Relaxed surfaces of CuMg2 (Fddd)

Miller indices refer to the conventional cell with roughly a = 5.2 Å, b = 8.9 Å, c = 18.1 Å. A slab's termination, or an adsorbate's site, needn't be the most stable one. Unless it was free, the lattice is the bulk crystal's, which may come from another functional.

A (011) slab with OH added as an adsorbate (24 Cu, 1 H, 48 Mg and 1 O atoms), relaxed in r2SCAN with the first 36 atoms held:
74
Lattice="-10.4408 0 0 -5.2204 -10.1434 0 0 0 25.033" pbc="T T F"
Mg -9.78 -8.004 5.933
Mg -4.56 -8.004 5.933
Mg -8.491 -2.932 5.933
Mg -3.271 -2.932 5.933
Mg -12.336 -10.091 6.385
Mg -7.116 -10.091 6.385
Cu -12.364 -7.431 6.413
Cu -7.144 -7.431 6.413
Mg -11.155 -5.019 6.385
Mg -5.935 -5.019 6.385
Cu -11.128 -2.36 6.413
Cu -5.907 -2.36 6.413
Mg -8.49 -5.684 7.895
Mg -3.269 -5.684 7.895
Mg -9.782 -0.613 7.895
Mg -4.561 -0.613 7.895
Cu -13.69 -8.451 8.23
Cu -8.469 -8.451 8.23
Cu -9.802 -3.379 8.23
Cu -4.582 -3.379 8.23
Mg -11.053 -7.716 8.625
Mg -5.833 -7.716 8.625
Mg -7.218 -2.644 8.625
Mg -1.997 -2.644 8.625
Mg -12.385 -10.064 9.927
Mg -7.165 -10.064 9.927
Mg -11.106 -4.992 9.927
Mg -5.886 -4.992 9.927
Cu -14.998 -9.38 10.268
Cu -9.778 -9.38 10.268
Cu -8.494 -4.308 10.268
Cu -3.273 -4.308 10.268
Mg -13.688 -7.017 10.571
Mg -8.467 -7.017 10.571
Mg -9.804 -1.945 10.571
Mg -4.584 -1.945 10.571
Mg -11.08 -7.706 11.945
Mg -5.853 -7.72 11.989
Mg -7.198 -2.64 11.973
Mg -1.978 -2.635 11.951
Cu -7.153 -5.353 12.266
Cu -12.388 -5.34 12.256
Cu -5.893 -0.275 12.252
Cu -0.662 -0.265 12.263
Mg -8.505 -9.752 12.601
Mg -13.711 -9.745 12.599
Mg -9.763 -4.681 12.606
Mg -4.551 -4.651 12.623
Mg -13.649 -7.008 13.916
Mg -8.417 -7.024 13.903
Mg -9.85 -1.944 13.863
Mg -4.665 -1.905 13.967
Cu -11.073 -6.286 14.283
Cu -5.822 -6.305 14.324
Cu -7.229 -1.202 14.327
Cu -1.984 -1.213 14.276
Mg -11.128 -9.041 14.597
Mg -12.398 -3.969 14.623
Mg -7.142 -3.989 14.646
Mg -5.745 -9.109 14.689
Cu -8.611 -2.301 16.024
Mg -8.501 -9.7 16.057
Cu -9.748 -7.325 16.091
Mg -9.737 -4.685 16.121
Cu -3.33 -2.222 16.119
Cu -4.475 -7.32 16.155
Mg -4.507 -4.641 16.155
Mg -13.624 -9.748 16.511
Mg -7.141 -6.782 16.594
Mg -12.363 -6.659 16.594
Mg -11.154 -1.703 16.568
Mg -5.916 -1.508 16.733
O -7.123 -0.402 17.802
H -7.046 -0.172 18.73

A (011) slab with OH added as an adsorbate (24 Cu, 1 H, 48 Mg and 1 O atoms), relaxed in r2SCAN with the first 36 atoms held:
74
Lattice="-10.4408 0 0 -5.2204 -10.1434 0 0 0 25.033" pbc="T T F"
Mg -9.78 -8.004 5.933
Mg -4.56 -8.004 5.933
Mg -8.491 -2.932 5.933
Mg -3.271 -2.932 5.933
Mg -12.336 -10.091 6.385
Mg -7.116 -10.091 6.385
Cu -12.364 -7.431 6.413
Cu -7.144 -7.431 6.413
Mg -11.155 -5.019 6.385
Mg -5.935 -5.019 6.385
Cu -11.128 -2.36 6.413
Cu -5.907 -2.36 6.413
Mg -8.49 -5.684 7.895
Mg -3.269 -5.684 7.895
Mg -9.782 -0.613 7.895
Mg -4.561 -0.613 7.895
Cu -13.69 -8.451 8.23
Cu -8.469 -8.451 8.23
Cu -9.802 -3.379 8.23
Cu -4.582 -3.379 8.23
Mg -11.053 -7.716 8.625
Mg -5.833 -7.716 8.625
Mg -7.218 -2.644 8.625
Mg -1.997 -2.644 8.625
Mg -12.385 -10.064 9.927
Mg -7.165 -10.064 9.927
Mg -11.106 -4.992 9.927
Mg -5.886 -4.992 9.927
Cu -14.998 -9.38 10.268
Cu -9.778 -9.38 10.268
Cu -8.494 -4.308 10.268
Cu -3.273 -4.308 10.268
Mg -13.688 -7.017 10.571
Mg -8.467 -7.017 10.571
Mg -9.804 -1.945 10.571
Mg -4.584 -1.945 10.571
Mg -7.189 -2.629 11.942
Mg -11.08 -7.708 11.954
Mg -5.858 -7.697 11.958
Mg -1.97 -2.636 11.952
Cu -12.392 -5.349 12.258
Cu -7.169 -5.343 12.252
Cu -5.877 -0.264 12.253
Cu -0.667 -0.274 12.282
Mg -13.705 -9.752 12.615
Mg -8.496 -9.719 12.597
Mg -9.777 -4.673 12.602
Mg -4.555 -4.66 12.614
Mg -13.668 -7.013 13.912
Mg -8.442 -7 13.903
Mg -9.823 -1.95 13.885
Mg -4.605 -1.922 13.885
Cu -11.083 -6.284 14.288
Cu -5.858 -6.26 14.313
Cu -7.169 -1.23 14.301
Cu -1.981 -1.202 14.311
Mg -11.105 -9.048 14.639
Mg -5.85 -9.027 14.624
Mg -12.4 -3.992 14.617
Mg -7.202 -3.98 14.594
Mg -13.752 -9.702 16.142
Mg -8.499 -9.627 16.066
Cu -9.765 -7.285 16.111
Cu -4.535 -7.292 16.137
Mg -9.748 -4.628 16.128
Cu -8.532 -2.228 16.096
Cu -3.198 -2.17 16.121
Mg -4.558 -4.661 16.202
Mg -12.392 -6.717 16.594
Mg -7.181 -6.725 16.592
Mg -5.974 -1.654 16.612
Mg -11.048 -1.601 16.596
O -4.717 -3.004 17.397
H -4.426 -3.048 18.313

A (011) slab with OH added as an adsorbate (24 Cu, 1 H, 48 Mg and 1 O atoms), relaxed in r2SCAN with the first 36 atoms held:
74
Lattice="-10.4408 0 0 -5.2204 -10.1434 0 0 0 25.033" pbc="T T F"
Mg -9.78 -8.004 5.933
Mg -4.56 -8.004 5.933
Mg -8.491 -2.932 5.933
Mg -3.271 -2.932 5.933
Mg -12.336 -10.091 6.385
Mg -7.116 -10.091 6.385
Cu -12.364 -7.431 6.413
Cu -7.144 -7.431 6.413
Mg -11.155 -5.019 6.385
Mg -5.935 -5.019 6.385
Cu -11.128 -2.36 6.413
Cu -5.907 -2.36 6.413
Mg -8.49 -5.684 7.895
Mg -3.269 -5.684 7.895
Mg -9.782 -0.613 7.895
Mg -4.561 -0.613 7.895
Cu -13.69 -8.451 8.23
Cu -8.469 -8.451 8.23
Cu -9.802 -3.379 8.23
Cu -4.582 -3.379 8.23
Mg -11.053 -7.716 8.625
Mg -5.833 -7.716 8.625
Mg -7.218 -2.644 8.625
Mg -1.997 -2.644 8.625
Mg -12.385 -10.064 9.927
Mg -7.165 -10.064 9.927
Mg -11.106 -4.992 9.927
Mg -5.886 -4.992 9.927
Cu -14.998 -9.38 10.268
Cu -9.778 -9.38 10.268
Cu -8.494 -4.308 10.268
Cu -3.273 -4.308 10.268
Mg -13.688 -7.017 10.571
Mg -8.467 -7.017 10.571
Mg -9.804 -1.945 10.571
Mg -4.584 -1.945 10.571
Mg -7.185 -2.663 11.918
Mg -1.973 -2.625 11.939
Mg -11.078 -7.73 12.005
Mg -5.853 -7.702 11.962
Cu -7.158 -5.352 12.246
Cu -12.378 -5.343 12.265
Cu -5.889 -0.272 12.291
Cu -0.659 -0.248 12.253
Mg -13.708 -9.726 12.607
Mg -8.504 -9.734 12.607
Mg -9.771 -4.688 12.609
Mg -4.541 -4.673 12.607
Mg -9.841 -1.939 13.845
Mg -13.634 -7.009 13.93
Mg -8.411 -7.014 13.909
Mg -4.6 -1.941 13.905
Cu -7.219 -1.283 14.193
Cu -11.07 -6.29 14.32
Cu -5.83 -6.274 14.303
Cu -1.943 -1.176 14.274
Mg -5.732 -9.044 14.636
Mg -7.163 -3.986 14.617
Mg -12.375 -3.93 14.612
Mg -11.132 -9.07 14.774
Cu -8.553 -2.235 16.018
Mg -8.359 -9.625 16.078
Cu -4.482 -7.253 16.143
Cu -9.696 -7.22 16.123
Mg -9.733 -4.596 16.128
Mg -4.506 -4.579 16.121
Cu -3.289 -2.16 16.101
Mg -13.686 -9.688 16.318
Mg -7.114 -6.687 16.603
Mg -12.396 -6.47 16.606
Mg -11.073 -1.624 16.577
Mg -5.906 -1.571 16.578
O -11.699 -9.78 16.773
H -11.237 -9.171 17.371

A (011) slab (24 Cu and 48 Mg atoms), relaxed in r2SCAN with the first 36 atoms held:
72
Lattice="-10.4408 0 0 -5.2204 -10.1434 0 0 0 25.033" pbc="T T F"
Mg -9.78 -8.004 5.933
Mg -4.56 -8.004 5.933
Mg -8.491 -2.932 5.933
Mg -3.271 -2.932 5.933
Mg -12.336 -10.091 6.385
Mg -7.116 -10.091 6.385
Cu -12.364 -7.431 6.413
Cu -7.144 -7.431 6.413
Mg -11.155 -5.019 6.385
Mg -5.935 -5.019 6.385
Cu -11.128 -2.36 6.413
Cu -5.907 -2.36 6.413
Mg -8.49 -5.684 7.895
Mg -3.269 -5.684 7.895
Mg -9.782 -0.613 7.895
Mg -4.561 -0.613 7.895
Cu -13.69 -8.451 8.23
Cu -8.469 -8.451 8.23
Cu -9.802 -3.379 8.23
Cu -4.582 -3.379 8.23
Mg -11.053 -7.716 8.625
Mg -5.833 -7.716 8.625
Mg -7.218 -2.644 8.625
Mg -1.997 -2.644 8.625
Mg -12.385 -10.064 9.927
Mg -7.165 -10.064 9.927
Mg -11.106 -4.992 9.927
Mg -5.886 -4.992 9.927
Cu -14.998 -9.38 10.268
Cu -9.778 -9.38 10.268
Cu -8.494 -4.308 10.268
Cu -3.273 -4.308 10.268
Mg -13.688 -7.017 10.571
Mg -8.467 -7.017 10.571
Mg -9.804 -1.945 10.571
Mg -4.584 -1.945 10.571
Mg -11.08 -7.71 11.959
Mg -5.859 -7.71 11.959
Mg -7.191 -2.638 11.959
Mg -1.971 -2.638 11.959
Cu -12.386 -5.343 12.261
Cu -7.165 -5.344 12.261
Cu -5.884 -0.272 12.261
Cu -0.664 -0.272 12.261
Mg -13.72 -9.74 12.607
Mg -8.499 -9.74 12.607
Mg -9.771 -4.669 12.607
Mg -4.55 -4.668 12.607
Mg -13.661 -7.011 13.905
Mg -8.441 -7.011 13.905
Mg -9.828 -1.94 13.904
Mg -4.608 -1.939 13.904
Cu -11.076 -6.282 14.296
Cu -5.855 -6.282 14.296
Cu -7.193 -1.21 14.295
Cu -1.973 -1.21 14.295
Mg -11.108 -9.047 14.634
Mg -5.887 -9.048 14.634
Mg -12.381 -3.976 14.633
Mg -7.16 -3.976 14.633
Mg -13.763 -9.716 16.129
Mg -8.543 -9.716 16.126
Cu -9.753 -7.305 16.11
Cu -4.532 -7.305 16.11
Mg -9.725 -4.645 16.127
Mg -4.505 -4.644 16.127
Cu -8.516 -2.233 16.11
Cu -3.296 -2.233 16.109
Mg -12.386 -6.736 16.592
Mg -7.166 -6.737 16.592
Mg -11.102 -1.665 16.592
Mg -5.882 -1.664 16.592
